Relaxed structures from a DFT study of an O vacancy holding one H in amorphous In-Ga-Zn oxide (In:Ga:Zn = 1:3:6)

They can include metastable forms and reference structures, such as a clean host or a free molecule. Learned potentials proposed many of the starting structures, and made any amorphous part.

A periodic cell (Ga21HIn7O83Zn42, charge -1), relaxed in HSE06:
154
Lattice="12.5287 0 0 0 12.5287 0 0 0 12.5287" pbc="T T T"
O 1.594 5.054 0.049
O 10.579 5.885 0.044
O 4.647 11.961 0.2
Zn 11.793 1.722 0.314
Zn 3.494 5.558 0.391
In 8.465 8.822 0.53
Ga 9.338 12.175 0.669
O 3.156 9.384 0.933
O 6.513 1.907 0.951
O 7.089 5.259 0.97
O 6.611 9.641 0.955
O 10.634 3.035 1.134
Ga 6.162 3.691 1.302
Zn 4.904 8.573 1.259
O 9.639 10.422 1.28
O 0.132 10.047 1.499
Zn 4.902 0.717 1.646
Zn 1.935 2.092 1.603
Zn 1.423 8.459 1.643
O 0.257 0.907 1.774
O 0.138 6.648 1.783
Zn 1.144 11.719 1.843
Zn 10.73 6.659 1.949
Ga 1.256 5.21 1.952
O 8.862 7.492 2.005
O 9.295 0.597 2.199
O 2.944 5.877 2.211
Ga 11.123 10.203 2.494
O 3.329 1.201 2.593
O 1.053 3.551 2.596
Zn 8.007 5.789 2.552
Zn 7.026 10.74 2.613
O 6.412 12.45 2.615
Ga 7.65 1.289 2.753
O 8.153 3.128 2.824
Ga 10.011 3.393 2.78
O 5.176 3.562 2.8
Zn 11.175 0.815 3.01
O 9.947 5.229 3.075
O 4.912 8.026 3.068
O 10.983 8.589 3.321
Ga 3.469 7.01 3.531
O 1.971 8.142 3.582
O 1.998 11.417 3.63
O 11.349 11.564 3.681
Zn 9.073 8.466 3.778
O 7.562 9.601 3.934
O 11 2.449 4.042
Ga 2.778 0.501 4.149
Ga 5.357 4.648 4.167
O 7.039 5.461 4.203
Zn 0.086 8.118 4.383
Zn 5.768 9.04 4.439
In 0.638 3.084 4.579
Zn 2.56 9.767 4.592
O 7.598 1.361 4.662
Zn 7.727 3.386 4.77
O 4.299 5.954 4.798
O 1.206 1.135 4.902
Zn 0.313 11.758 4.911
Zn 10.053 5.692 4.955
O 1.691 4.908 5.267
O 11.742 6.678 5.347
O 4.32 10.066 5.311
O 9.028 7.4 5.407
O 0.707 9.721 5.429
O 4.069 0.552 5.452
O 5.808 3.435 5.63
Zn 7.174 6.713 5.665
O 9.161 4.14 5.798
Ga 7.998 0.233 6.022
Ga 5.232 1.749 6.151
Zn 10.465 2.64 6.165
O 12.064 3.725 6.206
O 6.343 8.386 6.226
Ga 0.231 5.432 6.262
Zn 3.089 5.796 6.321
O 8.612 11.064 6.324
Zn 4.789 11.551 6.473
Zn 7.937 9.356 6.633
O 9.554 0.953 6.778
O 3.032 7.651 6.773
Zn 10.39 7.696 6.778
O 6.344 0.409 6.928
Zn 4.545 8.716 6.958
O 12.241 11.78 6.957
Ga 0.229 9.948 7.172
Zn 10.268 11.513 7.24
Zn 5.856 4.387 7.426
O 7.176 5.852 7.401
O 11.074 9.322 7.545
H 1.825 3.003 7.692
O 4.621 2.241 7.846
In 8.957 4.709 7.822
O 10.556 6.03 7.763
O 0.765 6.262 7.81
O 4.048 4.955 7.864
O 4.368 10.554 8.109
O 10.221 3.165 8.331
Ga 3.196 3.318 8.345
O 8.637 8.491 8.271
Zn 0.386 0.376 8.378
Zn 2.006 7.726 8.393
O 1.395 9.583 8.476
O 7.171 3.444 8.588
Zn 9.342 1.484 8.651
Zn 6.175 1.653 8.882
Ga 11.922 6.07 8.976
In 7.252 7.201 9.048
O 5.354 8.035 9.031
Zn 2.608 10.922 9.094
O 11.297 0.876 9.323
O 9.607 11.224 9.271
O 1.933 0.142 9.387
Zn 4.276 6.207 9.417
In 10.243 9.138 9.558
Ga 5.077 9.748 9.622
O 7.836 0.99 9.729
O 8.585 5.628 9.833
Zn 7.852 11.621 9.889
O 2.667 6.936 10.02
O 3.154 3.545 10.169
Ga 7.308 4.291 10.214
O 11.364 7.377 10.18
In 11.138 3.035 10.252
O 12.472 4.888 10.278
O 6.02 5.651 10.256
O 6.5 10.473 10.429
Ga 10.897 12.007 10.438
O 3.56 9.971 10.71
O 11.632 10.359 10.652
O 5.563 1.804 10.779
Zn 1.456 3.78 11.084
Zn 9.695 6.604 11.057
O 8.814 8.353 11.126
Zn 1.732 0.76 11.221
O 0.353 2.182 11.273
Ga 4.171 2.735 11.492
Zn 2.95 8.122 11.481
O 7.917 3.307 11.605
Ga 7.185 1.576 11.677
In 0.034 6.416 11.919
Zn 0.336 10.007 12.018
O 10.673 0.198 12.099
O 7.834 12.349 12.129
Zn 9.79 3.953 12.227
Zn 5.974 5.987 12.156
O 1.077 8.187 12.164
Zn 6.258 11.137 12.244
O 1.615 11.594 12.315
O 2.844 1.898 12.403
O 4.521 7.185 12.427
Ga 3.288 10.852 12.385
O 4.815 4.154 12.509

A periodic cell (Ga21HIn7O83Zn42, charge +1), relaxed in r2SCAN:
154
Lattice="12.5287 0 0 0 12.5287 0 0 0 12.5287" pbc="T T T"
Zn 9.329 4.336 0.017
O 10.483 5.964 0.025
O 4.929 4.183 0.106
O 1.637 5.103 0.131
Zn 11.707 1.851 0.173
O 4.651 12.04 0.208
Zn 3.569 5.552 0.533
In 8.461 8.866 0.508
Ga 9.392 12.179 0.611
O 6.539 1.878 0.879
O 10.522 3.152 0.944
O 7.387 5.131 0.856
O 3.228 9.364 0.922
O 6.62 9.703 1.019
O 9.696 10.435 1.239
Zn 4.972 8.569 1.29
Ga 6.333 3.635 1.403
O 0.167 10.059 1.49
Zn 1.898 2.124 1.62
Zn 1.472 8.503 1.638
Zn 4.934 0.76 1.686
O 0.207 0.978 1.664
O 0.092 6.669 1.742
Zn 1.133 11.771 1.824
Ga 1.222 5.256 2.004
Zn 10.689 6.729 1.973
O 8.79 7.548 2.035
O 9.342 0.639 2.131
O 2.944 5.82 2.322
Ga 11.147 10.158 2.475
O 3.282 1.17 2.557
Ga 9.95 3.385 2.647
Zn 7.944 5.873 2.584
O 1.023 3.587 2.66
Zn 7.024 10.757 2.685
O 6.412 12.484 2.708
Ga 7.719 1.238 2.817
O 8.078 3.113 2.759
O 5.217 3.531 2.818
Zn 11.191 0.766 2.919
O 9.866 5.211 2.975
O 5.012 7.95 3.093
O 10.985 8.53 3.308
Ga 3.502 7.035 3.56
O 1.994 8.134 3.551
O 1.957 11.371 3.627
O 11.323 11.541 3.653
Zn 9.076 8.505 3.815
O 10.928 2.442 3.94
O 7.595 9.663 4.048
Ga 2.729 0.465 4.128
Ga 5.264 4.616 4.208
O 6.976 5.429 4.199
Zn 0.092 7.97 4.365
In 0.461 2.977 4.546
Zn 5.775 9.05 4.461
O 7.83 1.418 4.698
Zn 2.541 9.719 4.65
Zn 7.665 3.432 4.765
O 1.131 1.073 4.876
Zn 10.121 5.65 4.853
O 4.174 5.894 4.855
O 12.016 6.206 4.924
Zn 0.281 11.649 4.881
O 9.111 7.278 5.346
O 4.318 10.053 5.316
O 0.659 9.585 5.396
O 4 0.544 5.452
Zn 7.212 6.708 5.639
O 5.728 3.421 5.676
O 9.18 4.129 5.777
O 1.765 4.474 5.757
Zn 10.324 2.517 5.922
Ga 7.957 0.35 6.159
O 6.381 8.369 6.237
Ga 5.033 1.799 6.256
O 11.987 3.5 6.352
Ga 12.513 5.316 6.428
H 1.85 3.832 6.487
Zn 3.113 5.885 6.484
O 8.58 11.183 6.484
Zn 4.717 11.561 6.476
O 3.004 7.749 6.716
Zn 7.819 9.516 6.682
O 9.517 1.087 6.942
O 12.23 11.673 6.89
O 6.274 0.531 6.972
Zn 10.053 7.723 6.961
Zn 4.589 8.709 7.038
Ga 0.208 9.817 7.149
Zn 10.281 11.676 7.319
O 7.203 5.808 7.355
Zn 5.802 4.42 7.457
O 10.769 5.957 7.585
O 11.09 9.194 7.598
In 9.05 4.677 7.814
O 0.839 6.234 7.788
O 3.944 4.829 7.902
O 4.395 2.149 7.964
O 4.38 10.608 8.125
Zn 0.559 0.163 8.245
O 8.627 8.461 8.229
Zn 2.118 7.745 8.431
Ga 2.961 3.218 8.523
O 7.183 3.403 8.498
O 1.407 9.569 8.465
Zn 6.151 1.631 8.847
Zn 9.431 1.655 8.86
O 10.287 3.346 8.85
Ga 12.008 6.155 9.014
In 7.151 7.177 8.988
O 5.35 8.132 8.967
O 11.449 0.838 9.134
Zn 2.63 10.877 9.134
In 12.316 2.947 9.177
O 9.665 11.282 9.28
O 1.975 0.109 9.432
In 10.262 9.21 9.589
Ga 5.127 9.809 9.639
O 7.853 1.013 9.742
Zn 4.058 5.709 9.713
O 8.573 5.666 9.76
Zn 7.916 11.642 9.948
Ga 7.329 4.254 10.127
O 2.694 6.934 10.053
O 5.991 5.566 10.244
O 11.362 7.412 10.181
O 3.273 3.796 10.305
O 12.51 4.915 10.297
Ga 11.016 12.076 10.384
O 6.541 10.512 10.478
O 11.721 10.417 10.632
O 3.596 9.973 10.735
O 5.614 1.924 10.752
Zn 9.667 6.658 10.984
O 8.83 8.425 11.094
Zn 1.718 0.762 11.245
O 0.324 2.217 11.162
Zn 1.541 3.728 11.34
O 8.107 3.275 11.448
Zn 3.034 8.106 11.52
Ga 7.249 1.58 11.628
Ga 4.261 2.803 11.581
O 10.661 0.304 12.001
In 0.032 6.428 11.953
Zn 0.386 10.008 12.008
O 7.865 12.334 12.113
Zn 6.059 5.905 12.172
O 1.126 8.195 12.171
Zn 6.261 11.186 12.285
O 1.653 11.626 12.344
O 2.76 2.076 12.36
Ga 3.33 10.867 12.405
O 4.626 7.132 12.49

A periodic cell (Ga21HIn7O83Zn42, charge +1), relaxed in HSE06:
154
Lattice="12.5287 0 0 0 12.5287 0 0 0 12.5287" pbc="T T T"
Zn 9.335 4.321 0.006
O 10.478 5.954 0.004
O 4.915 4.181 0.096
O 1.625 5.1 0.131
Zn 11.704 1.844 0.176
O 4.657 12.013 0.23
Zn 3.562 5.547 0.543
In 8.475 8.877 0.525
Ga 9.386 12.188 0.61
O 6.514 1.889 0.852
O 7.37 5.121 0.86
O 3.224 9.353 0.908
O 10.515 3.146 0.951
O 6.63 9.697 1.005
O 9.69 10.449 1.249
Zn 4.97 8.562 1.291
Ga 6.317 3.63 1.393
O 0.161 10.06 1.484
Zn 1.914 2.122 1.628
Zn 1.468 8.502 1.63
Zn 4.949 0.753 1.689
O 0.217 0.981 1.661
O 0.073 6.65 1.731
Zn 1.128 11.768 1.819
Ga 1.212 5.253 1.998
Zn 10.675 6.708 1.961
O 8.792 7.544 2.027
O 9.352 0.639 2.132
O 2.92 5.838 2.315
Ga 11.148 10.164 2.472
O 3.296 1.172 2.565
Ga 9.944 3.381 2.649
Zn 7.941 5.864 2.576
O 1.031 3.592 2.67
Zn 7.028 10.759 2.662
O 6.439 12.497 2.711
O 8.079 3.095 2.769
O 5.211 3.555 2.808
Zn 11.202 0.769 2.916
Ga 7.748 1.228 2.855
O 9.857 5.202 2.984
O 4.989 7.964 3.1
O 10.979 8.546 3.306
O 1.985 8.137 3.549
Ga 3.49 7.037 3.556
O 1.957 11.385 3.63
O 11.338 11.545 3.644
Zn 9.073 8.504 3.815
O 10.93 2.442 3.933
O 7.586 9.661 4.025
Ga 2.728 0.475 4.128
Ga 5.268 4.62 4.205
O 6.971 5.433 4.201
Zn 0.082 7.986 4.367
In 0.459 2.977 4.537
Zn 5.775 9.053 4.467
Zn 2.537 9.727 4.635
O 7.854 1.416 4.721
Zn 7.664 3.437 4.769
O 4.154 5.88 4.834
O 1.136 1.089 4.872
Zn 10.118 5.653 4.86
O 12.006 6.229 4.946
Zn 0.282 11.648 4.886
O 4.311 10.05 5.32
O 9.117 7.291 5.355
O 0.66 9.593 5.408
O 3.994 0.549 5.455
Zn 7.23 6.708 5.646
O 5.723 3.414 5.666
O 9.175 4.128 5.791
O 1.756 4.469 5.764
Zn 10.321 2.517 5.914
Ga 7.962 0.35 6.18
O 6.387 8.369 6.235
Ga 5.031 1.796 6.255
O 11.984 3.514 6.314
Ga 12.52 5.316 6.424
H 1.822 3.824 6.486
Zn 3.123 5.865 6.478
O 8.57 11.181 6.49
Zn 4.694 11.56 6.474
O 3.024 7.722 6.735
Zn 7.826 9.506 6.712
O 9.525 1.081 6.948
O 12.234 11.679 6.896
O 6.275 0.541 6.97
Zn 10.063 7.717 6.98
Zn 4.592 8.709 7.038
Ga 0.204 9.829 7.156
Zn 10.279 11.663 7.32
O 7.209 5.797 7.357
Zn 5.806 4.405 7.451
O 10.758 5.952 7.596
O 11.083 9.212 7.604
In 9.057 4.674 7.819
O 0.822 6.228 7.792
O 3.945 4.808 7.9
O 4.383 2.143 7.952
O 4.38 10.607 8.126
Zn 0.557 0.199 8.237
O 8.634 8.452 8.249
Zn 2.108 7.74 8.428
Ga 2.958 3.208 8.524
O 7.186 3.407 8.499
O 1.406 9.567 8.458
Zn 6.149 1.632 8.845
O 10.301 3.35 8.843
Zn 9.444 1.656 8.86
Ga 11.998 6.148 9.015
In 7.151 7.164 8.965
O 5.385 8.149 8.966
Zn 2.63 10.87 9.135
O 11.456 0.845 9.155
In 12.317 2.955 9.208
O 9.674 11.28 9.289
O 1.974 0.104 9.426
In 10.274 9.217 9.597
Ga 5.132 9.816 9.634
O 7.858 1.025 9.745
Zn 4.055 5.695 9.703
O 8.569 5.676 9.757
O 2.716 6.939 10.046
Zn 7.927 11.659 9.953
Ga 7.333 4.263 10.118
O 5.997 5.566 10.238
O 11.362 7.415 10.169
O 3.271 3.783 10.299
O 12.499 4.921 10.304
Ga 11.021 12.073 10.388
O 6.537 10.538 10.461
O 11.723 10.419 10.635
O 5.604 1.912 10.745
O 3.608 9.973 10.733
Zn 9.667 6.683 10.975
O 8.871 8.459 11.126
Zn 1.726 0.759 11.239
O 0.326 2.222 11.171
Zn 1.554 3.722 11.349
O 8.096 3.282 11.44
Zn 3.034 8.101 11.519
Ga 7.239 1.589 11.619
Ga 4.263 2.798 11.574
O 10.66 0.294 12.003
In 0.023 6.418 11.955
Zn 0.392 9.999 12.005
O 7.865 12.348 12.115
Zn 6.045 5.891 12.165
O 1.115 8.177 12.167
Zn 6.268 11.184 12.271
O 1.663 11.618 12.34
O 2.764 2.079 12.355
Ga 3.334 10.859 12.402
O 4.623 7.122 12.501

A periodic cell (Ga21HIn7O83Zn42, charge +1), relaxed in r2SCAN:
154
Lattice="12.5287 0 0 0 12.5287 0 0 0 12.5287" pbc="T T T"
Zn 9.338 4.345 0.031
O 4.9 4.213 0.1
O 1.639 5.162 0.056
O 10.464 5.992 0.053
Zn 11.74 1.879 0.215
O 4.68 12.064 0.333
Zn 3.557 5.642 0.458
In 8.452 8.934 0.58
Ga 9.444 12.219 0.626
O 7.361 5.166 0.867
O 6.641 1.897 0.964
O 10.59 3.224 0.97
O 3.232 9.423 1
O 6.611 9.763 1.091
Ga 6.294 3.673 1.345
Zn 4.965 8.603 1.341
O 9.714 10.49 1.286
O 0.169 10.084 1.51
Zn 1.935 2.128 1.59
O 0.24 0.985 1.67
O 0.098 6.694 1.735
Zn 1.489 8.533 1.654
Zn 4.988 0.804 1.8
Zn 1.163 11.778 1.841
Ga 1.244 5.278 1.935
Zn 10.698 6.794 2
O 9.443 0.722 2.122
O 8.788 7.578 2.071
O 2.956 5.848 2.267
O 1.02 3.6 2.543
Ga 11.162 10.207 2.514
O 3.29 1.199 2.598
Zn 7.963 5.884 2.584
Ga 10.066 3.48 2.68
Zn 7.004 10.845 2.734
Ga 7.821 1.327 2.799
O 8.208 3.179 2.832
O 5.289 3.464 2.824
O 6.476 0.073 2.88
Zn 11.283 0.822 2.952
O 9.91 5.288 3.031
O 5.002 7.921 3.122
O 10.98 8.573 3.334
Ga 3.484 7.006 3.575
O 1.978 8.121 3.573
O 1.933 11.394 3.668
O 11.327 11.593 3.699
Zn 9.067 8.54 3.851
O 11.098 2.56 4.003
O 7.563 9.682 4.047
Ga 2.713 0.485 4.159
Ga 5.292 4.575 4.195
O 6.992 5.431 4.207
Zn 0.08 8 4.404
In 0.674 3.086 4.509
Zn 5.764 9.041 4.471
O 8.201 1.422 4.716
Zn 2.531 9.714 4.657
Zn 7.7 3.504 4.769
O 4.161 5.81 4.818
O 1.108 1.137 4.876
Zn 10.067 5.693 4.928
Zn 0.281 11.647 4.935
O 11.869 6.36 5.117
O 4.3 10.024 5.325
O 9.062 7.338 5.403
O 0.669 9.595 5.44
O 3.958 0.538 5.49
Zn 10.01 2.223 5.604
O 5.819 3.357 5.639
O 1.54 4.627 5.576
Zn 7.174 6.717 5.645
O 9.287 4.062 5.816
Ga 8.01 0.205 6.092
Ga 5.108 1.732 6.227
O 6.362 8.364 6.258
Zn 3.037 5.736 6.403
O 8.687 11.067 6.404
Ga 0.107 5.428 6.479
Zn 4.748 11.524 6.46
O 3.038 7.627 6.695
Zn 7.846 9.451 6.69
O 6.31 0.374 6.778
O 12.298 11.692 6.934
O 9.53 0.974 6.978
Zn 10.086 7.743 7
Zn 4.56 8.672 7.047
H 0.662 3.281 7.224
O 12.252 3.579 7.198
Ga 0.252 9.825 7.207
O 7.206 5.779 7.343
Zn 10.337 11.559 7.327
Zn 5.803 4.369 7.452
O 11.085 9.271 7.631
O 10.695 5.972 7.673
In 9.025 4.669 7.831
O 3.957 4.779 7.837
O 4.536 2.117 7.941
O 0.776 6.432 7.854
O 4.377 10.607 8.138
Zn 0.598 0.302 8.231
O 8.631 8.466 8.281
Ga 2.958 3.122 8.38
Zn 2.192 7.727 8.429
O 7.168 3.401 8.533
O 1.468 9.548 8.493
Zn 9.287 1.6 8.801
Zn 6.11 1.666 8.954
Ga 11.952 6.216 9.044
In 7.124 7.163 8.968
O 5.347 8.149 8.973
O 11.459 0.894 9.134
O 9.963 3.337 9.112
Zn 2.637 10.901 9.153
O 9.668 11.322 9.302
In 11.958 3.007 9.387
O 1.981 0.121 9.458
In 10.257 9.248 9.639
Zn 4.038 5.633 9.651
Ga 5.127 9.822 9.651
O 7.759 0.971 9.768
O 8.543 5.728 9.807
Zn 7.92 11.608 9.996
Ga 7.361 4.27 10.15
O 2.742 6.912 10.068
O 3.275 3.76 10.227
O 5.975 5.545 10.24
O 11.346 7.456 10.249
O 12.45 4.936 10.292
Ga 11.04 12.123 10.378
O 6.528 10.511 10.529
O 11.742 10.466 10.642
O 3.617 10.007 10.783
O 5.594 1.893 10.859
Zn 9.619 6.721 11.041
Zn 1.728 0.798 11.24
O 0.319 2.279 11.179
Zn 1.553 3.804 11.229
O 8.861 8.516 11.174
O 8.075 3.287 11.509
Zn 3.054 8.135 11.491
Ga 4.225 2.838 11.561
Ga 7.252 1.578 11.68
O 10.678 0.364 11.99
In 0.01 6.493 11.97
Zn 0.414 10.05 12.017
Zn 6.057 5.955 12.144
O 1.159 8.239 12.175
O 7.89 12.341 12.16
O 2.748 2.096 12.348
Zn 6.258 11.211 12.314
O 1.676 11.661 12.367
O 4.654 7.206 12.491
Ga 3.356 10.906 12.457

A periodic cell (Ga21HIn7O83Zn42, charge +1), relaxed in HSE06:
154
Lattice="12.5287 0 0 0 12.5287 0 0 0 12.5287" pbc="T T T"
Zn 9.349 4.33 0.024
O 1.621 5.161 0.044
O 10.456 5.986 0.034
O 4.879 4.21 0.09
Zn 11.738 1.875 0.216
O 4.687 12.045 0.339
Zn 3.542 5.639 0.456
In 8.468 8.944 0.595
Ga 9.447 12.228 0.623
O 7.332 5.166 0.87
O 6.642 1.911 0.965
O 10.594 3.224 0.984
O 3.231 9.43 1.006
O 6.623 9.754 1.079
Ga 6.269 3.677 1.332
Zn 4.959 8.596 1.343
O 9.708 10.504 1.3
O 0.162 10.085 1.504
Zn 1.952 2.122 1.594
Zn 1.492 8.538 1.647
O 0.248 0.988 1.668
O 0.078 6.677 1.715
Zn 5 0.786 1.803
Zn 1.157 11.774 1.837
Ga 1.232 5.277 1.916
Zn 10.686 6.779 1.99
O 9.455 0.731 2.114
O 8.789 7.576 2.064
O 2.926 5.874 2.248
O 1.04 3.606 2.545
Ga 11.165 10.211 2.514
O 3.302 1.191 2.603
Zn 7.959 5.875 2.577
Ga 10.07 3.482 2.69
Zn 7.021 10.842 2.717
Ga 7.839 1.331 2.803
O 8.221 3.176 2.846
O 5.282 3.485 2.816
O 6.505 0.076 2.869
Zn 11.293 0.829 2.953
O 9.905 5.285 3.04
O 4.981 7.924 3.129
O 10.978 8.585 3.336
Ga 3.471 7.004 3.567
O 1.967 8.119 3.575
O 1.932 11.401 3.672
O 11.341 11.598 3.688
Zn 9.066 8.538 3.853
O 11.111 2.571 4.009
O 7.556 9.675 4.032
Ga 2.713 0.486 4.159
Ga 5.295 4.575 4.196
O 6.985 5.437 4.211
Zn 0.071 8.006 4.418
In 0.69 3.084 4.492
Zn 5.762 9.037 4.476
Zn 2.525 9.716 4.645
O 8.222 1.414 4.714
Zn 7.704 3.512 4.768
O 4.123 5.779 4.787
O 1.116 1.15 4.867
Zn 10.071 5.7 4.934
Zn 0.281 11.638 4.939
O 11.871 6.359 5.142
O 4.293 10.014 5.33
O 9.073 7.348 5.415
O 3.951 0.541 5.49
O 0.667 9.599 5.456
Zn 9.999 2.227 5.602
O 5.823 3.344 5.627
O 1.514 4.596 5.598
Zn 7.194 6.717 5.656
O 9.284 4.066 5.829
Ga 8.021 0.192 6.08
Ga 5.122 1.716 6.217
O 6.373 8.365 6.257
Zn 3.045 5.712 6.4
O 8.701 11.062 6.394
Ga 0.103 5.419 6.496
Zn 4.739 11.52 6.454
O 6.317 0.351 6.733
O 3.063 7.596 6.712
Zn 7.859 9.448 6.711
O 12.308 11.704 6.941
O 9.522 0.975 6.98
Zn 10.094 7.743 7.022
Zn 4.567 8.67 7.048
Ga 0.249 9.844 7.219
H 0.651 3.291 7.261
O 12.25 3.601 7.265
O 7.21 5.767 7.347
Zn 10.341 11.572 7.334
Zn 5.807 4.345 7.447
O 11.09 9.279 7.649
O 10.682 5.972 7.691
O 3.958 4.741 7.824
In 9.025 4.674 7.836
O 4.55 2.099 7.926
O 0.758 6.435 7.86
O 4.382 10.607 8.14
Zn 0.614 0.368 8.209
O 8.637 8.462 8.299
Ga 2.949 3.078 8.36
Zn 2.182 7.723 8.423
O 7.17 3.403 8.541
O 1.474 9.548 8.485
Zn 9.264 1.611 8.793
Zn 6.096 1.679 8.98
Ga 11.945 6.216 9.05
In 7.125 7.156 8.95
O 5.381 8.165 8.974
O 11.463 0.905 9.137
O 9.941 3.345 9.121
Zn 2.643 10.897 9.151
O 9.675 11.326 9.31
In 11.923 3.015 9.412
O 1.975 0.11 9.455
Zn 4.028 5.602 9.628
In 10.271 9.259 9.649
Ga 5.134 9.829 9.648
O 7.749 0.98 9.777
O 8.533 5.743 9.812
Zn 7.93 11.624 10.007
Ga 7.367 4.28 10.147
O 2.764 6.906 10.053
O 3.265 3.738 10.21
O 5.974 5.539 10.233
O 11.35 7.461 10.249
O 12.433 4.938 10.296
Ga 11.05 12.129 10.371
O 6.529 10.529 10.517
O 11.745 10.475 10.643
O 3.63 10.003 10.785
O 5.585 1.89 10.877
Zn 9.617 6.749 11.035
Zn 1.728 0.796 11.23
O 0.307 2.286 11.174
Zn 1.547 3.805 11.214
O 8.901 8.552 11.202
O 8.067 3.295 11.507
Zn 3.055 8.129 11.474
Ga 4.211 2.837 11.552
Ga 7.246 1.588 11.687
O 10.68 0.358 11.985
In -0.001 6.492 11.971
Zn 0.422 10.047 12.012
Zn 6.035 5.948 12.132
O 1.156 8.226 12.169
O 7.892 12.357 12.167
O 2.74 2.098 12.34
Zn 6.268 11.206 12.307
O 1.687 11.656 12.366
O 4.643 7.201 12.495
Ga 3.36 10.899 12.456

A periodic cell (Ga21HIn7O83Zn42, charge +1), relaxed in r2SCAN:
154
Lattice="12.5287 0 0 0 12.5287 0 0 0 12.5287" pbc="T T T"
O 1.523 5.125 0.023
Zn 9.25 4.299 0.139
O 10.45 5.931 0.11
O 4.66 12.109 0.089
Zn 3.443 5.726 0.256
Zn 11.674 1.785 0.405
In 8.44 8.859 0.537
Ga 9.383 12.17 0.607
O 6.485 1.965 0.825
O 7.324 5.107 0.869
O 10.538 3.194 1.033
O 3.221 9.451 0.962
O 6.63 9.724 1.075
Ga 6.085 3.706 1.244
Zn 4.961 8.639 1.326
O 9.697 10.424 1.266
O 0.158 10.082 1.545
Zn 4.929 0.774 1.608
Zn 1.93 2.154 1.586
Zn 1.472 8.544 1.673
O 0.211 0.991 1.829
O 0.08 6.657 1.755
Ga 1.243 5.261 1.947
Zn 1.148 11.788 1.88
Zn 10.688 6.725 2.046
O 8.775 7.511 2.044
O 9.354 0.639 2.125
O 2.94 5.936 2.102
O 3.259 1.088 2.469
Ga 11.146 10.123 2.538
O 6.473 12.492 2.51
Zn 7.992 5.79 2.617
Ga 7.716 1.297 2.745
O 1.143 3.619 2.698
O 8.145 3.148 2.803
Ga 10.004 3.412 2.755
O 5.145 3.588 2.757
Zn 7.079 10.792 2.76
Zn 11.123 0.698 3.038
O 9.94 5.233 3.118
O 5 7.96 3.111
O 11.005 8.471 3.351
Ga 3.488 7.011 3.465
O 1.972 8.094 3.547
O 1.955 11.352 3.658
O 11.309 11.483 3.745
Zn 9.068 8.454 3.826
O 10.943 2.4 4.014
Ga 2.785 0.446 4.098
O 7.591 9.63 4.072
Ga 5.305 4.638 4.173
O 6.966 5.499 4.218
In 0.462 2.874 4.49
Zn 0.123 7.868 4.453
Zn 5.729 9.089 4.484
O 7.709 1.374 4.628
Zn 2.477 9.671 4.633
O 4.008 5.775 4.732
Zn 7.752 3.405 4.772
O 1.213 1.045 4.895
Zn 0.316 11.629 4.943
Zn 10.395 5.622 5.009
O 12.348 6.032 5.055
O 4.207 0.507 5.259
O 9.219 7.233 5.344
O 4.22 10 5.333
O 0.643 9.507 5.45
O 5.82 3.454 5.605
Zn 7.292 6.774 5.642
O 9.25 4.115 5.786
Ga 7.952 0.34 6.088
Ga 5.156 1.767 6.133
Zn 10.46 2.586 6.141
O 6.373 8.392 6.248
O 12.181 3.501 6.304
Zn 3.355 5.951 6.524
O 8.591 11.2 6.472
Zn 3.825 11.521 6.508
Ga 0.507 5.151 6.555
O 2.205 4.302 6.717
Zn 7.754 9.588 6.693
O 9.505 1.085 6.894
O 3.064 7.736 6.919
O 12.192 11.655 6.902
Zn 10.05 7.833 6.95
H 2.271 11.836 6.965
O 6.45 0.811 7.065
Zn 4.597 8.807 7.05
Ga 0.235 9.823 7.204
Zn 6.04 4.423 7.339
O 7.288 5.936 7.395
Zn 10.277 11.741 7.354
O 10.658 6.067 7.613
O 4.344 2.279 7.74
O 11.138 9.175 7.7
In 9.039 4.808 7.768
O 0.764 6.338 7.937
O 4.416 5.143 8.027
Zn 0.743 0.113 8.157
Ga 3.235 3.678 8.16
O 8.632 8.578 8.25
O 4.462 10.557 8.162
O 7.274 3.409 8.517
Zn 8.752 1.813 8.558
O 10.082 3.19 8.565
Zn 2.04 7.737 8.562
O 1.382 9.57 8.576
Zn 5.918 1.64 8.833
Ga 11.857 6.128 9.009
In 7.31 7.251 9.115
O 5.413 8.079 9.107
Zn 2.658 10.902 9.114
O 11.666 0.772 9.169
O 9.663 11.323 9.297
O 2.035 0.139 9.509
Zn 4.414 6.352 9.563
In 10.265 9.221 9.636
Ga 5.141 9.802 9.706
O 7.615 0.949 9.774
In 11.573 2.769 9.805
O 8.693 5.627 9.789
O 2.931 3.574 9.979
Zn 7.913 11.61 9.988
Ga 7.377 4.284 10.154
O 12.263 4.747 10.207
O 2.735 6.907 10.177
O 6.167 5.686 10.329
O 11.37 7.375 10.283
Ga 11.026 12.085 10.384
O 6.582 10.432 10.556
O 5.563 2.159 10.684
O 11.633 10.405 10.749
O 3.587 10.001 10.76
Zn 1.392 3.836 11.136
Zn 9.658 6.637 11.084
O 8.769 8.376 11.099
Zn 1.722 0.815 11.255
O 0.242 2.239 11.376
Ga 4.076 2.935 11.357
O 8.179 3.232 11.415
Ga 7.169 1.606 11.593
Zn 2.988 8.215 11.554
O 10.64 0.345 11.996
In 12.486 6.513 12.023
Zn 0.371 10.072 12.071
O 7.852 12.37 12.127
Zn 6.074 6.037 12.226
O 1.107 8.251 12.217
O 2.731 2.153 12.323
Zn 6.279 11.189 12.342
Ga 3.316 10.937 12.407
O 1.628 11.678 12.395
O 4.777 4.297 12.455
O 4.656 7.266 12.456
